Relaxed structures from a DFT study of CH2C(O)CHC(CH)O adsorbed on Ru(0001) precovered with 3.9 O per nm²

They can include metastable forms and reference structures, such as a clean host or a free molecule. Learned potentials proposed many of the starting structures, and made any amorphous part.

A slab (C5H4O6Ru64), relaxed in rev-vdW-DF2 with the first 32 atoms held:
79
Lattice="10.8425 0 0 -5.4212 9.3898 0 0 0 22.5" pbc="T T F"
Ru 0 1.565 6
Ru 2.711 1.565 6
Ru 5.421 1.565 6
Ru 8.132 1.565 6
Ru -1.355 3.912 6
Ru 1.355 3.912 6
Ru 4.066 3.912 6
Ru 6.777 3.912 6
Ru -2.711 6.26 6
Ru 0 6.26 6
Ru 2.711 6.26 6
Ru 5.421 6.26 6
Ru -4.066 8.607 6
Ru -1.355 8.607 6
Ru 1.355 8.607 6
Ru 4.066 8.607 6
Ru 1.355 0.783 8.138
Ru 4.066 0.783 8.138
Ru 6.777 0.783 8.138
Ru 9.487 0.783 8.138
Ru 0 3.13 8.138
Ru 2.711 3.13 8.138
Ru 5.421 3.13 8.138
Ru 8.132 3.13 8.138
Ru -1.355 5.477 8.138
Ru 1.355 5.477 8.138
Ru 4.066 5.477 8.138
Ru 6.777 5.477 8.138
Ru -2.711 7.825 8.138
Ru 0 7.825 8.138
Ru 2.711 7.825 8.138
Ru 5.421 7.825 8.138
Ru -1.343 3.924 10.22
Ru 2.735 6.249 10.249
Ru 0.002 1.584 10.298
Ru 2.699 1.581 10.301
Ru 5.446 1.563 10.286
Ru 8.129 1.591 10.277
Ru 1.366 3.905 10.315
Ru 4.077 3.906 10.267
Ru 6.794 3.887 10.297
Ru -2.692 6.276 10.284
Ru -0.022 6.273 10.274
Ru 5.402 6.268 10.269
Ru -4.063 8.591 10.252
Ru -1.356 8.607 10.258
Ru 1.34 8.591 10.253
Ru 4.082 8.61 10.255
Ru 9.473 0.772 12.33
Ru 6.792 5.505 12.3
Ru 1.329 5.561 12.332
Ru 2.802 7.768 12.318
Ru 4.069 0.788 12.352
Ru 1.333 0.877 12.389
Ru 0.089 3.104 12.402
Ru 2.639 3.072 12.402
Ru 5.46 3.08 12.372
Ru -1.377 5.476 12.359
Ru 4.086 5.518 12.363
Ru -2.687 7.768 12.435
Ru -0.005 7.752 12.415
Ru 5.385 7.786 12.352
Ru 6.779 0.81 12.504
Ru 8.063 3.149 12.476
O 4.058 3.898 13.549
O -1.269 3.935 13.587
O -4.15 8.647 13.558
O -1.348 8.676 13.625
C 7.199 2.187 14.064
O 0.911 6.904 14.185
O 9.19 0.792 14.36
C 7.878 0.927 14.418
C 1.936 7.786 14.38
C 3.257 7.293 14.507
C 1.542 9.2 14.526
H 3.354 6.227 14.74
H 6.448 2.584 14.766
H 4.018 7.958 14.918
H 0.558 9.369 14.975

A slab (C5H4O6Ru64), relaxed in rev-vdW-DF2 with the first 32 atoms held:
79
Lattice="10.8425 0 0 -5.4212 9.3898 0 0 0 22.5" pbc="T T F"
Ru 0 1.565 6
Ru 2.711 1.565 6
Ru 5.421 1.565 6
Ru 8.132 1.565 6
Ru -1.355 3.912 6
Ru 1.355 3.912 6
Ru 4.066 3.912 6
Ru 6.777 3.912 6
Ru -2.711 6.26 6
Ru 0 6.26 6
Ru 2.711 6.26 6
Ru 5.421 6.26 6
Ru -4.066 8.607 6
Ru -1.355 8.607 6
Ru 1.355 8.607 6
Ru 4.066 8.607 6
Ru 1.355 0.783 8.138
Ru 4.066 0.783 8.138
Ru 6.777 0.783 8.138
Ru 9.487 0.783 8.138
Ru 0 3.13 8.138
Ru 2.711 3.13 8.138
Ru 5.421 3.13 8.138
Ru 8.132 3.13 8.138
Ru -1.355 5.477 8.138
Ru 1.355 5.477 8.138
Ru 4.066 5.477 8.138
Ru 6.777 5.477 8.138
Ru -2.711 7.825 8.138
Ru 0 7.825 8.138
Ru 2.711 7.825 8.138
Ru 5.421 7.825 8.138
Ru 2.717 1.547 10.245
Ru 0.014 1.556 10.272
Ru 5.413 1.558 10.259
Ru 8.135 1.553 10.285
Ru -1.351 3.928 10.287
Ru 1.362 3.914 10.298
Ru 4.035 3.932 10.257
Ru 6.802 3.928 10.262
Ru -2.701 6.238 10.253
Ru 5.438 6.25 10.255
Ru -0.001 6.256 10.259
Ru 2.713 6.259 10.298
Ru -4.071 8.613 10.28
Ru -1.328 8.626 10.301
Ru 1.341 8.631 10.277
Ru 4.068 8.614 10.263
Ru 9.558 0.758 12.338
Ru -0.024 3.128 12.31
Ru 5.434 3.167 12.28
Ru 1.312 0.724 12.358
Ru 4.113 0.698 12.399
Ru 8.147 3.116 12.356
Ru 2.702 3.212 12.386
Ru -1.356 5.444 12.422
Ru 1.444 5.423 12.393
Ru 3.993 5.418 12.378
Ru 6.811 5.428 12.403
Ru 2.725 7.827 12.355
Ru -2.699 7.854 12.372
Ru 0.006 7.871 12.38
Ru 5.425 7.884 12.352
Ru 6.722 0.781 12.53
O 2.677 1.566 13.529
O 5.37 6.255 13.532
O -2.7 6.321 13.625
O 0.114 6.266 13.58
C 5.646 2.192 13.992
O 9.589 0.478 14.377
C 7.025 1.945 14.426
O 7.959 2.865 14.384
C 3.042 9.204 14.539
H 4.85 1.789 14.64
C 2.99 7.771 14.555
C 7.213 0.535 14.678
H 3.917 7.263 14.826
H 2.083 7.332 14.985
H 0.961 9.385 15.142

A slab (C5H4O6Ru64), relaxed in rev-vdW-DF2 with the first 32 atoms held:
79
Lattice="10.8425 0 0 -5.4212 9.3898 0 0 0 22.5" pbc="T T F"
Ru 0 1.565 6
Ru 2.711 1.565 6
Ru 5.421 1.565 6
Ru 8.132 1.565 6
Ru -1.355 3.912 6
Ru 1.355 3.912 6
Ru 4.066 3.912 6
Ru 6.777 3.912 6
Ru -2.711 6.26 6
Ru 0 6.26 6
Ru 2.711 6.26 6
Ru 5.421 6.26 6
Ru -4.066 8.607 6
Ru -1.355 8.607 6
Ru 1.355 8.607 6
Ru 4.066 8.607 6
Ru 1.355 0.783 8.138
Ru 4.066 0.783 8.138
Ru 6.777 0.783 8.138
Ru 9.487 0.783 8.138
Ru 0 3.13 8.138
Ru 2.711 3.13 8.138
Ru 5.421 3.13 8.138
Ru 8.132 3.13 8.138
Ru -1.355 5.477 8.138
Ru 1.355 5.477 8.138
Ru 4.066 5.477 8.138
Ru 6.777 5.477 8.138
Ru -2.711 7.825 8.138
Ru 0 7.825 8.138
Ru 2.711 7.825 8.138
Ru 5.421 7.825 8.138
Ru -1.335 3.926 10.229
Ru -2.695 6.265 10.246
Ru 1.351 8.607 10.239
Ru 0.01 1.573 10.297
Ru 2.697 1.579 10.301
Ru 5.439 1.564 10.282
Ru 8.117 1.575 10.276
Ru 1.364 3.901 10.313
Ru 4.077 3.912 10.267
Ru 6.793 3.892 10.304
Ru 2.73 6.245 10.256
Ru -0.022 6.263 10.266
Ru 5.403 6.266 10.279
Ru -4.057 8.598 10.259
Ru -1.361 8.607 10.284
Ru 4.066 8.61 10.261
Ru 4.057 0.734 12.312
Ru 9.46 0.768 12.336
Ru 1.303 5.542 12.331
Ru 0.008 7.783 12.329
Ru 2.783 7.754 12.331
Ru 1.353 0.88 12.391
Ru 0.08 3.087 12.393
Ru 2.631 3.08 12.403
Ru 5.469 3.101 12.377
Ru 8.072 3.101 12.446
Ru -1.366 5.504 12.398
Ru 4.09 5.521 12.363
Ru 6.758 5.479 12.36
Ru -2.659 7.822 12.432
Ru 5.37 7.808 12.355
Ru 6.711 0.792 12.524
O 4.045 3.903 13.548
O -1.263 3.873 13.571
O -4.136 8.677 13.557
O -2.778 6.226 13.655
C 7.175 2.211 14.049
O 0.774 6.981 14.175
O 9.133 0.78 14.364
C 7.826 0.943 14.421
C 1.822 7.822 14.388
C 3.132 7.299 14.528
C 1.46 9.24 14.552
H 6.451 2.652 14.754
H 3.203 6.23 14.757
H 3.899 7.947 14.953
H 5.929 0.039 15.055

A slab (C5H4O6Ru64), relaxed in rev-vdW-DF2 with the first 32 atoms held:
79
Lattice="10.8425 0 0 -5.4212 9.3898 0 0 0 22.5" pbc="T T F"
Ru 0 1.565 6
Ru 2.711 1.565 6
Ru 5.421 1.565 6
Ru 8.132 1.565 6
Ru -1.355 3.912 6
Ru 1.355 3.912 6
Ru 4.066 3.912 6
Ru 6.777 3.912 6
Ru -2.711 6.26 6
Ru 0 6.26 6
Ru 2.711 6.26 6
Ru 5.421 6.26 6
Ru -4.066 8.607 6
Ru -1.355 8.607 6
Ru 1.355 8.607 6
Ru 4.066 8.607 6
Ru 1.355 0.783 8.138
Ru 4.066 0.783 8.138
Ru 6.777 0.783 8.138
Ru 9.487 0.783 8.138
Ru 0 3.13 8.138
Ru 2.711 3.13 8.138
Ru 5.421 3.13 8.138
Ru 8.132 3.13 8.138
Ru -1.355 5.477 8.138
Ru 1.355 5.477 8.138
Ru 4.066 5.477 8.138
Ru 6.777 5.477 8.138
Ru -2.711 7.825 8.138
Ru 0 7.825 8.138
Ru 2.711 7.825 8.138
Ru 5.421 7.825 8.138
Ru 2.717 1.562 10.247
Ru 5.421 6.252 10.244
Ru 1.363 8.618 10.231
Ru 5.44 1.531 10.3
Ru 0.013 1.561 10.304
Ru 8.121 1.566 10.253
Ru -1.363 3.9 10.256
Ru 1.372 3.901 10.258
Ru 4.05 3.924 10.282
Ru 6.793 3.921 10.278
Ru -2.721 6.248 10.253
Ru 2.723 6.249 10.281
Ru 0.008 6.269 10.268
Ru -4.078 8.611 10.29
Ru -1.339 8.596 10.282
Ru 4.078 8.606 10.313
Ru 5.436 3.111 12.303
Ru 0.005 3.158 12.339
Ru -1.391 5.458 12.324
Ru 1.288 0.721 12.403
Ru 9.586 0.74 12.401
Ru 4.11 0.776 12.366
Ru 6.721 0.791 12.443
Ru 2.741 3.215 12.365
Ru 8.107 3.193 12.361
Ru 1.391 5.449 12.365
Ru 4.004 5.446 12.377
Ru 6.827 5.429 12.369
Ru -2.641 7.788 12.362
Ru 2.703 7.797 12.368
Ru 5.417 7.9 12.398
Ru -0.067 7.82 12.459
O 2.696 1.591 13.519
O 8.227 1.612 13.548
O 5.42 6.254 13.538
O 1.406 8.549 13.636
C -1.461 7.912 14.069
O -0.034 3.349 14.357
C -0.023 4.671 14.434
C -1.317 5.362 14.453
C 1.248 5.354 14.533
H -1.457 8.862 14.637
H -2.094 4.722 14.895
H 2.05 4.723 14.933
H 1.227 6.363 14.956
C -1.389 6.778 15.015
O -1.415 6.936 16.227

A slab (C5H4O6Ru64), relaxed in rev-vdW-DF2 with the first 32 atoms held:
79
Lattice="10.8425 0 0 -5.4212 9.3898 0 0 0 22.5" pbc="T T F"
Ru 0 1.565 6
Ru 2.711 1.565 6
Ru 5.421 1.565 6
Ru 8.132 1.565 6
Ru -1.355 3.912 6
Ru 1.355 3.912 6
Ru 4.066 3.912 6
Ru 6.777 3.912 6
Ru -2.711 6.26 6
Ru 0 6.26 6
Ru 2.711 6.26 6
Ru 5.421 6.26 6
Ru -4.066 8.607 6
Ru -1.355 8.607 6
Ru 1.355 8.607 6
Ru 4.066 8.607 6
Ru 1.355 0.783 8.138
Ru 4.066 0.783 8.138
Ru 6.777 0.783 8.138
Ru 9.487 0.783 8.138
Ru 0 3.13 8.138
Ru 2.711 3.13 8.138
Ru 5.421 3.13 8.138
Ru 8.132 3.13 8.138
Ru -1.355 5.477 8.138
Ru 1.355 5.477 8.138
Ru 4.066 5.477 8.138
Ru 6.777 5.477 8.138
Ru -2.711 7.825 8.138
Ru 0 7.825 8.138
Ru 2.711 7.825 8.138
Ru 5.421 7.825 8.138
Ru 4.076 3.903 10.246
Ru 0.005 6.265 10.225
Ru -4.074 8.603 10.246
Ru 1.373 8.597 10.249
Ru 0.003 1.564 10.291
Ru 2.712 1.556 10.293
Ru 5.419 1.584 10.286
Ru 8.133 1.575 10.283
Ru -1.35 3.894 10.267
Ru 1.358 3.901 10.277
Ru 6.777 3.9 10.257
Ru -2.712 6.27 10.286
Ru 2.706 6.27 10.282
Ru 5.424 6.274 10.319
Ru -1.36 8.583 10.267
Ru 4.075 8.594 10.261
Ru 4.112 0.761 12.329
Ru 6.734 0.78 12.301
Ru -1.335 5.51 12.318
Ru 1.348 5.52 12.349
Ru 0.002 7.836 12.345
Ru 1.39 0.874 12.392
Ru 9.437 0.869 12.379
Ru -0.006 3.116 12.39
Ru 2.671 3.081 12.369
Ru 5.415 3.088 12.427
Ru 8.175 3.089 12.376
Ru 4.046 5.528 12.376
Ru 6.79 5.527 12.38
Ru 2.656 7.803 12.366
Ru 5.431 7.784 12.443
Ru -2.688 7.79 12.459
O 3.992 3.947 13.581
O 6.853 3.947 13.581
O -4.056 8.718 13.617
O 3.966 8.667 13.572
C -1.256 8.111 13.971
O -0.073 3.463 14.405
C 0.002 4.785 14.441
C -1.242 5.56 14.444
C 1.303 5.413 14.516
H -1.337 9.08 14.521
H 2.101 4.75 14.864
H -2.075 5.002 14.895
H 1.328 6.409 14.97
C -1.189 6.999 14.966
O -1.116 7.205 16.167
